Relaxed structures from a DFT study of a Ge dangling bond (backed by two Ge and one O) near the interface of Al2O3 on Ge(001)

They can include metastable forms and reference structures, such as a clean host or a free molecule. Learned potentials proposed many of the starting structures, and made any amorphous part.

A reaction's end (Al52Ge96H5O90, charge +1), relaxed in r2SCAN:
243
Lattice="11.3521 0 0 0 11.3521 0 0.9681 0.4424 29.8057" pbc="T T T"
O 8.519 8.75 0.086
Ge 5.013 10.577 0.412
Ge 2.057 1.958 0.52
Ge 4.394 4.233 0.482
Ge 7.474 1.426 0.682
Ge 10.588 4.883 0.723
Ge 1.071 6.543 0.811
Ge 7.457 7.447 0.831
Ge 9.875 9.711 0.875
Ge 3.353 0.323 1.888
Ge 5.973 2.939 1.914
Ge 0.293 3.041 1.909
Ge 3.075 5.744 1.952
Ge 5.823 8.805 1.967
Ge 8.846 5.859 2.097
Ge 0.237 8.476 2.07
Ge 8.769 0.07 2.184
Ge 1.751 10.13 3.212
Ge 4.461 7.264 3.326
Ge 10.278 1.564 3.38
Ge 7.335 4.417 3.363
Ge 4.632 1.601 3.495
Ge 1.755 4.312 3.458
Ge 7.328 10.008 3.531
Ge 10.182 7.238 3.617
Ge 0.359 0.146 4.768
Ge 8.796 2.986 4.774
Ge 5.929 5.864 4.772
Ge 3.078 8.693 4.755
Ge 5.979 0.138 4.902
Ge 3.158 2.951 4.898
Ge 0.31 5.755 4.86
Ge 8.765 8.656 4.965
Ge 4.555 4.436 6.246
Ge 10.212 4.372 6.245
Ge 1.69 7.254 6.226
Ge 4.514 10.063 6.234
Ge 10.247 10.118 6.241
Ge 1.729 1.528 6.28
Ge 7.412 1.575 6.263
Ge 7.338 7.21 6.296
Ge 3.119 5.841 7.648
Ge 8.836 0.169 7.679
Ge 0.276 2.966 7.658
Ge 5.973 3 7.659
Ge 8.801 5.793 7.665
Ge 0.271 8.658 7.655
Ge 5.928 8.663 7.67
Ge 3.14 11.464 7.686
Ge 4.559 1.558 9.09
Ge 10.236 1.576 9.107
Ge 1.7 4.403 9.073
Ge 7.411 4.378 9.088
Ge 4.522 7.244 9.076
Ge 10.202 7.232 9.093
Ge 1.703 10.056 9.07
Ge 7.377 10.087 9.073
Ge 5.971 5.82 10.43
Ge 6.003 0.172 10.528
Ge 11.681 0.157 10.468
Ge 3.086 2.945 10.498
Ge 8.806 2.966 10.53
Ge 11.641 5.821 10.517
Ge 3.096 8.64 10.487
Ge 8.777 8.66 10.506
Ge 4.558 4.397 11.807
Ge 10.216 10.151 11.842
Ge 10.254 4.36 11.937
Ge 7.31 7.233 11.905
Ge 4.498 10.09 11.854
Ge 1.681 1.53 11.993
Ge 7.427 1.572 12.007
Ge 1.687 7.268 11.957
Ge 3.19 5.797 13.248
Ge 5.922 3.04 13.309
Ge 8.755 5.763 13.263
Ge 5.856 8.678 13.284
Ge 11.644 8.825 13.3
Ge 3.131 11.428 13.384
Ge 8.962 11.537 13.402
Ge 11.541 2.864 13.459
Ge 10.021 7.458 14.5
Ge 1.975 4.149 14.592
Ge 7.367 10.091 14.565
Ge 4.705 1.421 14.718
Ge 7.441 4.316 14.78
Ge 4.492 7.21 14.757
H 11.256 6.37 14.887
Ge 1.635 10.159 14.929
Ge 10.13 1.631 15.164
Ge 6.503 0.465 15.992
Ge 0.739 5.587 16.037
Ge 6.264 6.049 16
Ge 3.204 2.671 16.15
Ge 2.801 8.371 16.148
Ge 8.502 8.599 16.072
Ge 7.941 2.473 16.388
Ge 0.563 0.436 16.581
O 7.484 7.216 16.688
O 1.486 7.039 16.858
H 10.951 5.202 16.983
O 1.791 1.883 17.105
O 6.392 3.136 17.369
O 9.099 9.509 17.397
H 5.975 11.491 17.377
O 3.59 9.144 17.46
O 3.604 3.523 17.655
O 5.773 5.845 17.724
O 8.712 2.317 18.067
O 11.686 11.006 18.097
O 6.476 9.135 18.186
Al 5.258 4.216 18.408
Al 1.846 3.121 18.585
Al 6.589 7.338 18.572
Al 1.004 6.781 18.653
Al 4.785 9.179 18.696
O 1.697 5.089 18.779
Al 7.055 2.402 18.988
O 11.411 3.055 18.977
Al 8.349 9.363 19.013
O 5.781 1.264 19.195
O 1.285 8.361 19.197
O 10.757 6.205 19.335
O 8.137 7.566 19.399
Al 11.69 9.798 19.409
Al 9.867 2.201 19.55
O 5.05 7.678 19.581
O 6.603 3.944 19.729
O 4.367 4.773 19.828
O 10.06 9.154 19.844
O 4.453 10.396 19.93
Al 11.187 4.566 20.042
O 7.695 10.647 20.054
O 2.495 3.003 20.228
Al 6.015 11.299 20.228
Al 2.713 4.918 20.331
Al 9.782 7.427 20.346
O 8.102 1.879 20.359
O 10.257 0.681 20.561
O 9.764 3.725 20.687
O 1.354 10.707 20.707
Al 5.625 4.418 21.147
O 2.946 6.576 21.069
Al 3.092 10.476 21.099
O 1.064 4.961 21.265
Al 4.523 7.498 21.279
Al 8.525 11.654 21.373
Al 8.406 3.107 21.626
Al 11.609 0.443 21.672
O 5.65 6.121 21.698
O 11.168 7.364 21.726
O 8.773 6.963 21.823
Al 2.721 2.386 21.884
Al 1.399 6.601 21.939
O 3.452 0.652 22.021
O 3.507 8.986 22.007
O 6.272 11.54 21.993
O 4.562 3.295 22.067
O 6.242 8.507 22.111
O 0.959 1.9 22.327
O 7.255 4.204 22.342
Al 7.069 6.971 22.293
O 8.818 1.661 22.588
O 8.495 10.325 22.69
Al 4.912 0.604 23.07
Al 10.034 7.091 23.068
Al 6.76 9.851 23.132
O 11.264 10.883 23.166
O 2.571 3.249 23.503
O 1.731 6.677 23.596
Al 4.292 3.457 23.822
Al 3.849 9.064 23.766
O 5.111 10.373 23.863
O 7.396 6.431 23.959
Al 9.755 10.24 23.991
Al 0.893 2.688 24.064
Al 7.111 4.576 24.11
O 10.385 5.773 24.235
O 10.001 8.444 24.185
O 4.826 1.827 24.324
Al 8.862 1.826 24.305
O 10.29 2.887 24.442
O 4.442 7.592 24.377
O 5.304 4.769 24.527
O 7.37 2.756 24.585
O 2.583 10.008 24.644
Al 1.042 10.904 24.57
Al 12.132 5.911 24.736
O 7.135 9.108 24.849
O 9.018 11.558 25.011
O 1.315 1.225 25.06
O 0.872 4.228 25.196
Al 9.933 4.394 25.407
Al 4.9 6.338 25.439
Al 7.646 7.455 25.384
O 11.208 10.059 25.592
O 8.154 4.709 25.685
Al 10.721 8.246 25.953
Al 5.169 1.465 26.068
O 12.02 6.969 26.149
O 6.573 11.724 26.196
Al 7.299 3.239 26.346
Al 6.42 9.965 26.288
O 9.049 7.628 26.421
Al 3.241 10.134 26.372
O 3.72 0.565 26.464
O 6.338 6.876 26.476
O 2.765 3.082 26.662
O 3.769 5.869 26.717
Al 2.122 1.428 26.767
O 5.647 2.98 26.831
Al 8.388 11.67 26.752
O 8.505 2.142 26.931
Al 0.914 3.828 26.973
O 2.757 8.495 26.97
O 4.877 9.588 26.968
O 10.451 4.048 27.063
O 1.69 10.958 27.233
Al 2.147 6.82 27.276
O 7.913 9.95 27.339
Al 11.26 10.565 27.447
O 11.936 2.155 27.5
Al 3.475 4.334 27.61
O 9.979 11.735 27.594
O 10.715 8.897 27.669
Al 10.14 2.268 27.778
O 1.784 5.075 27.878
Al 8.984 8.656 27.956
Al 6.395 6.816 28.283
Al 3.885 8.605 28.44
O 6.239 5.178 28.875
O 8.003 7.446 28.907
H 5.536 10.538 28.863
O 2.614 1.35 28.992
O 2.554 7.316 28.979
Al 2.135 11.029 29.001
O 5.253 7.783 29.082
H 10.968 5.053 29.158
O 11.77 10.792 29.314
O 9.615 2.6 29.445
O 3.958 3.764 29.371
O 3.298 9.909 29.467
O 7.316 0.749 29.662

A reaction's end (Al52Ge96H5O90, charge +1), relaxed in r2SCAN:
243
Lattice="11.3521 0 0 0 11.3521 0 0.9681 0.4424 29.8057" pbc="T T T"
O 8.518 8.748 0.087
Ge 5.012 10.575 0.407
Ge 2.058 1.958 0.517
Ge 4.395 4.231 0.481
Ge 7.474 1.424 0.681
Ge 10.587 4.881 0.719
Ge 1.07 6.541 0.81
Ge 7.456 7.445 0.831
Ge 9.876 9.71 0.875
Ge 3.352 0.321 1.884
Ge 5.972 2.936 1.912
Ge 0.291 3.037 1.904
Ge 3.074 5.741 1.951
Ge 5.821 8.802 1.964
Ge 8.846 5.855 2.095
Ge 0.237 8.473 2.069
Ge 8.768 0.067 2.183
Ge 1.753 10.126 3.208
Ge 4.461 7.26 3.324
Ge 10.278 1.56 3.376
Ge 7.335 4.412 3.361
Ge 4.632 1.597 3.492
Ge 1.752 4.307 3.454
Ge 7.325 10.003 3.528
Ge 10.183 7.233 3.615
Ge 0.358 0.14 4.763
Ge 8.796 2.979 4.772
Ge 5.929 5.859 4.768
Ge 3.078 8.688 4.753
Ge 5.977 0.133 4.899
Ge 3.155 2.946 4.892
Ge 0.309 5.748 4.858
Ge 8.763 8.65 4.96
Ge 4.554 4.429 6.24
Ge 10.209 4.366 6.243
Ge 1.691 7.245 6.223
Ge 4.514 10.057 6.232
Ge 10.246 10.11 6.235
Ge 1.728 1.523 6.275
Ge 7.412 1.567 6.26
Ge 7.338 7.204 6.292
Ge 3.124 5.837 7.645
Ge 0.265 8.646 7.649
Ge 8.835 0.158 7.674
Ge 0.274 2.958 7.653
Ge 5.97 2.994 7.652
Ge 8.796 5.786 7.664
Ge 5.93 8.658 7.666
Ge 3.136 11.458 7.682
Ge 4.56 1.55 9.084
Ge 10.231 1.57 9.1
Ge 1.7 4.398 9.063
Ge 7.396 4.376 9.084
Ge 4.526 7.242 9.074
Ge 10.196 7.224 9.092
Ge 1.695 10.048 9.057
Ge 7.379 10.077 9.073
Ge 5.972 5.825 10.442
Ge 6.004 0.164 10.524
Ge 3.088 2.941 10.486
Ge 8.791 2.959 10.514
Ge 11.641 5.811 10.509
Ge 3.095 8.642 10.472
Ge 8.772 8.647 10.512
Ge 11.663 11.488 10.457
Ge 4.55 4.395 11.81
Ge 4.506 10.072 11.847
Ge 10.244 4.344 11.916
Ge 7.328 7.211 11.931
Ge 1.685 7.275 11.936
Ge 10.214 10.133 11.85
Ge 1.692 1.5 11.961
Ge 7.427 1.565 12.003
Ge 3.175 5.817 13.243
Ge 5.927 3.046 13.302
Ge 8.791 5.751 13.285
Ge 5.846 8.661 13.292
Ge 11.651 8.812 13.297
Ge 11.504 2.802 13.405
Ge 3.143 11.425 13.37
Ge 8.943 11.517 13.404
Ge 1.956 4.077 14.458
Ge 10.093 7.419 14.54
Ge 7.327 10.103 14.578
Ge 4.689 1.445 14.708
Ge 7.438 4.322 14.779
Ge 4.463 7.21 14.784
Ge 1.629 10.184 14.907
Ge 10.108 1.621 15.164
H 1.056 4.913 15.595
Ge 6.47 0.482 15.997
Ge 6.266 6.063 15.999
Ge 11.451 6.162 16.022
Ge 8.505 8.613 16.023
Ge 3.175 2.692 16.145
Ge 2.761 8.402 16.155
Ge 7.916 2.486 16.394
Ge 0.558 0.44 16.584
O 7.497 7.225 16.662
O 1.382 7.127 16.888
O 1.774 1.909 17.105
H 10.78 5.369 17.148
O 6.379 3.145 17.376
O 9.107 9.5 17.37
H 5.935 11.532 17.386
O 3.567 9.146 17.474
O 3.591 3.556 17.636
O 5.79 5.858 17.728
O 8.706 2.331 18.066
O 11.732 10.97 18.084
O 6.469 9.139 18.175
Al 5.259 4.234 18.409
Al 1.84 3.165 18.585
Al 6.596 7.351 18.575
Al 1.041 6.776 18.695
Al 4.779 9.177 18.694
O 1.718 5.101 18.813
Al 7.052 2.409 18.994
O 11.406 3.08 18.986
Al 8.371 9.369 18.992
O 5.788 1.26 19.194
O 1.329 8.345 19.277
O 10.776 6.216 19.371
O 8.15 7.578 19.393
Al 11.722 9.787 19.42
Al 9.865 2.22 19.555
O 5.055 7.682 19.585
O 6.607 3.952 19.73
O 4.371 4.776 19.832
O 10.081 9.158 19.83
O 4.457 10.397 19.929
O 7.71 10.647 20.043
Al 11.192 4.576 20.074
O 2.494 3.009 20.23
Al 6.025 11.29 20.221
O 8.104 1.887 20.362
Al 2.722 4.917 20.359
Al 9.792 7.441 20.356
O 10.26 0.694 20.557
O 9.764 3.732 20.705
O 1.361 10.72 20.712
Al 5.631 4.424 21.15
O 2.962 6.571 21.098
Al 3.099 10.48 21.1
O 1.069 4.967 21.297
Al 4.532 7.503 21.286
Al 8.529 11.656 21.369
Al 8.406 3.107 21.636
Al 11.61 0.45 21.671
O 5.66 6.125 21.699
O 11.174 7.38 21.745
O 8.778 6.973 21.826
Al 2.722 2.387 21.885
O 3.458 0.657 22.021
Al 1.407 6.616 21.955
O 3.512 8.992 22.01
O 6.28 11.538 21.987
O 4.563 3.303 22.067
O 6.246 8.511 22.112
O 0.961 1.905 22.33
O 7.255 4.205 22.347
Al 7.075 6.976 22.296
O 8.819 1.658 22.592
O 8.5 10.326 22.687
Al 4.921 0.608 23.066
Al 10.035 7.097 23.076
Al 6.765 9.855 23.131
O 11.265 10.888 23.166
O 2.575 3.25 23.506
O 1.734 6.694 23.614
Al 4.296 3.461 23.823
Al 3.853 9.07 23.768
O 5.117 10.379 23.862
O 7.403 6.435 23.961
Al 9.758 10.244 23.992
Al 0.896 2.692 24.066
Al 7.112 4.58 24.114
O 10.386 5.777 24.241
O 9.997 8.449 24.194
O 4.834 1.83 24.321
Al 8.864 1.828 24.308
O 10.291 2.891 24.443
O 4.449 7.598 24.377
O 5.306 4.774 24.529
O 7.373 2.759 24.587
O 2.586 10.012 24.645
Al 1.045 10.908 24.57
Al 12.133 5.915 24.742
O 7.138 9.111 24.849
O 9.019 11.559 25.013
O 1.316 1.228 25.062
O 0.874 4.231 25.197
Al 9.934 4.397 25.41
Al 4.901 6.342 25.439
Al 7.648 7.458 25.387
O 11.212 10.063 25.593
O 8.155 4.712 25.689
Al 10.721 8.25 25.957
Al 5.171 1.467 26.066
O 12.017 6.971 26.157
O 6.574 11.727 26.197
Al 7.3 3.241 26.348
Al 6.422 9.968 26.288
O 9.049 7.629 26.426
Al 3.242 10.136 26.373
O 3.721 0.568 26.462
O 6.338 6.879 26.477
O 2.766 3.085 26.663
O 3.769 5.872 26.716
Al 2.124 1.431 26.769
O 5.648 2.982 26.831
Al 8.389 11.672 26.755
O 8.507 2.144 26.933
Al 0.916 3.829 26.974
O 2.758 8.497 26.97
O 4.878 9.591 26.967
O 10.453 4.049 27.065
O 1.693 10.96 27.234
Al 2.147 6.823 27.277
O 7.913 9.953 27.341
Al 11.262 10.569 27.447
O 11.938 2.157 27.502
Al 3.477 4.337 27.61
O 9.98 11.738 27.596
O 10.715 8.902 27.671
Al 10.141 2.27 27.779
O 1.785 5.076 27.88
Al 8.984 8.658 27.959
Al 6.395 6.818 28.284
Al 3.885 8.607 28.441
O 6.238 5.179 28.874
O 8.003 7.446 28.908
H 5.538 10.538 28.858
O 2.617 1.35 28.989
O 2.554 7.318 28.979
Al 2.136 11.029 29.002
O 5.253 7.785 29.083
H 10.964 5.054 29.154
O 11.771 10.794 29.315
O 9.616 2.601 29.447
O 3.96 3.763 29.37
O 3.299 9.91 29.469
O 7.316 0.748 29.659

A reaction's end (Al52Ge96H5O90, charge +1), relaxed in HSE06:
243
Lattice="11.3521 0 0 0 11.3521 0 0.9681 0.4424 29.8057" pbc="T T T"
O 8.529 8.744 0.086
Ge 5.005 10.564 0.438
Ge 2.054 1.96 0.527
Ge 4.384 4.236 0.486
Ge 7.461 1.427 0.676
Ge 10.595 4.884 0.74
Ge 1.073 6.552 0.813
Ge 7.464 7.452 0.822
Ge 9.875 9.712 0.865
Ge 3.345 0.32 1.897
Ge 5.967 2.941 1.915
Ge 0.304 3.045 1.929
Ge 3.075 5.749 1.958
Ge 5.837 8.801 1.983
Ge 8.844 5.862 2.1
Ge 0.237 8.483 2.072
Ge 8.774 0.077 2.176
Ge 1.753 10.13 3.219
Ge 4.468 7.262 3.334
Ge 10.283 1.564 3.385
Ge 7.334 4.416 3.364
Ge 4.632 1.602 3.499
Ge 1.762 4.319 3.469
Ge 7.339 10.014 3.536
Ge 10.184 7.241 3.618
Ge 0.361 0.144 4.774
Ge 8.798 2.986 4.775
Ge 5.933 5.862 4.778
Ge 3.082 8.694 4.759
Ge 5.984 0.14 4.904
Ge 3.163 2.954 4.906
Ge 0.313 5.759 4.864
Ge 8.771 8.66 4.97
Ge 10.214 4.373 6.246
Ge 1.695 7.255 6.231
Ge 4.52 10.063 6.236
Ge 10.253 10.118 6.249
Ge 1.732 1.529 6.285
Ge 7.416 1.576 6.268
Ge 4.562 4.435 6.255
Ge 7.342 7.211 6.3
Ge 8.839 0.168 7.684
Ge 0.28 2.968 7.661
Ge 5.979 3 7.667
Ge 3.123 5.841 7.654
Ge 8.806 5.793 7.669
Ge 0.276 8.658 7.662
Ge 5.933 8.665 7.675
Ge 3.146 11.464 7.69
Ge 4.564 1.557 9.097
Ge 10.239 1.578 9.111
Ge 1.704 4.403 9.079
Ge 7.416 4.379 9.094
Ge 4.526 7.246 9.081
Ge 10.206 7.232 9.099
Ge 1.709 10.056 9.074
Ge 7.382 10.086 9.079
Ge 5.976 5.822 10.435
Ge 6.009 0.172 10.535
Ge 11.687 0.16 10.47
Ge 3.09 2.944 10.503
Ge 8.809 2.966 10.536
Ge 11.645 5.821 10.524
Ge 3.1 8.64 10.493
Ge 8.78 8.659 10.513
Ge 4.563 4.398 11.811
Ge 10.221 10.155 11.843
Ge 10.26 4.357 11.944
Ge 7.316 7.23 11.915
Ge 4.503 10.088 11.859
Ge 1.685 1.53 11.998
Ge 7.432 1.572 12.016
Ge 1.69 7.269 11.965
Ge 5.925 3.043 13.315
Ge 3.192 5.794 13.252
Ge 8.761 5.758 13.272
Ge 5.859 8.674 13.29
Ge 11.649 8.834 13.303
Ge 3.136 11.429 13.387
Ge 8.97 11.539 13.407
Ge 11.542 2.859 13.463
Ge 10.015 7.472 14.501
Ge 1.968 4.152 14.597
Ge 7.368 10.097 14.563
Ge 4.7 1.431 14.72
Ge 7.44 4.317 14.79
Ge 4.494 7.206 14.762
H 11.278 6.401 14.865
Ge 1.645 10.16 14.933
Ge 10.133 1.628 15.171
Ge 6.502 0.474 15.986
Ge 0.736 5.612 16.031
Ge 6.267 6.053 16.013
Ge 8.49 8.607 16.082
Ge 3.194 2.674 16.157
Ge 2.807 8.368 16.155
Ge 7.936 2.479 16.395
Ge 0.571 0.434 16.58
O 7.478 7.226 16.685
O 1.504 7.043 16.856
H 10.942 5.242 16.979
O 1.787 1.883 17.103
O 6.389 3.139 17.375
O 9.092 9.508 17.404
H 5.973 11.488 17.368
O 3.604 9.132 17.463
O 3.599 3.518 17.659
O 5.785 5.844 17.733
O 8.711 2.326 18.063
O 11.692 10.995 18.086
O 6.479 9.135 18.2
Al 5.261 4.214 18.415
Al 1.844 3.124 18.588
Al 6.591 7.343 18.582
Al 1.002 6.776 18.654
Al 4.788 9.177 18.702
O 1.697 5.089 18.769
Al 7.053 2.393 18.985
O 11.409 3.058 18.976
Al 8.357 9.358 19.021
O 5.802 1.235 19.181
O 1.276 8.355 19.189
O 10.756 6.201 19.331
O 8.142 7.564 19.4
Al 11.692 9.795 19.403
Al 9.864 2.206 19.553
O 5.053 7.678 19.586
O 6.588 3.925 19.737
O 4.365 4.775 19.829
O 10.066 9.148 19.844
O 4.457 10.392 19.935
Al 11.183 4.565 20.036
O 7.709 10.641 20.063
O 2.493 3.008 20.23
Al 6.028 11.284 20.228
Al 2.709 4.919 20.324
Al 9.785 7.424 20.348
O 8.108 1.875 20.352
O 10.265 0.688 20.563
O 9.758 3.725 20.679
O 1.359 10.702 20.703
O 2.938 6.576 21.064
Al 3.098 10.473 21.101
Al 5.618 4.419 21.15
O 1.062 4.959 21.251
Al 4.518 7.495 21.279
Al 8.537 11.655 21.371
Al 8.399 3.107 21.617
Al 11.62 0.441 21.669
O 5.646 6.122 21.698
O 11.159 7.35 21.723
O 8.769 6.967 21.826
Al 2.725 2.387 21.886
Al 1.391 6.592 21.932
O 3.455 0.651 22.016
O 3.51 8.984 22.01
O 6.269 11.527 21.993
O 4.556 3.297 22.067
O 6.242 8.503 22.116
O 0.97 1.895 22.328
O 7.252 4.209 22.332
Al 7.065 6.969 22.294
O 8.814 1.665 22.58
O 8.498 10.327 22.686
Al 4.911 0.595 23.066
Al 10.03 7.088 23.067
Al 6.762 9.852 23.124
O 11.276 10.882 23.163
O 2.575 3.244 23.505
O 1.715 6.665 23.587
Al 4.295 3.449 23.821
Al 3.855 9.061 23.77
O 5.113 10.37 23.861
O 7.39 6.428 23.957
Al 9.764 10.239 23.978
Al 0.897 2.685 24.062
Al 7.106 4.575 24.101
O 10.38 5.773 24.236
O 10.006 8.446 24.178
O 4.827 1.819 24.317
Al 8.867 1.827 24.297
O 10.296 2.885 24.426
O 4.43 7.585 24.385
O 5.3 4.765 24.527
O 7.371 2.756 24.555
O 2.59 10.012 24.645
Al 1.047 10.905 24.573
Al 12.123 5.911 24.735
O 7.129 9.102 24.842
O 9.028 11.554 24.991
O 1.317 1.226 25.057
O 0.867 4.228 25.189
Al 9.931 4.384 25.394
Al 4.892 6.332 25.443
Al 7.633 7.452 25.381
O 11.211 10.057 25.585
O 8.153 4.698 25.667
Al 10.713 8.247 25.942
Al 5.174 1.456 26.061
O 12.019 6.98 26.139
O 6.578 11.717 26.175
Al 7.304 3.222 26.314
Al 6.416 9.964 26.276
O 9.039 7.628 26.409
Al 3.241 10.143 26.372
O 3.715 0.577 26.468
O 6.33 6.873 26.476
O 2.752 3.093 26.682
O 3.758 5.871 26.724
Al 8.395 11.66 26.722
Al 2.115 1.436 26.763
O 5.67 2.957 26.818
O 8.523 2.13 26.875
Al 0.9 3.83 26.965
O 2.755 8.505 26.972
O 4.873 9.599 26.958
O 10.443 4.045 27.051
O 1.685 10.967 27.225
Al 2.138 6.835 27.274
O 7.91 9.951 27.323
Al 11.255 10.563 27.437
O 11.925 2.157 27.488
Al 3.435 4.355 27.629
O 9.974 11.73 27.581
O 10.7 8.899 27.653
Al 10.131 2.263 27.759
O 1.757 5.09 27.871
Al 8.973 8.655 27.938
Al 6.384 6.823 28.284
Al 3.875 8.613 28.438
O 6.23 5.195 28.894
O 7.993 7.46 28.906
H 5.535 10.51 28.892
O 2.584 1.357 29.011
O 2.544 7.321 28.978
Al 2.126 11.035 28.991
O 5.242 7.792 29.074
H 10.977 5.038 29.177
O 11.765 10.778 29.3
O 9.575 2.592 29.413
O 3.942 3.773 29.381
O 3.289 9.92 29.456
O 7.29 0.747 29.699
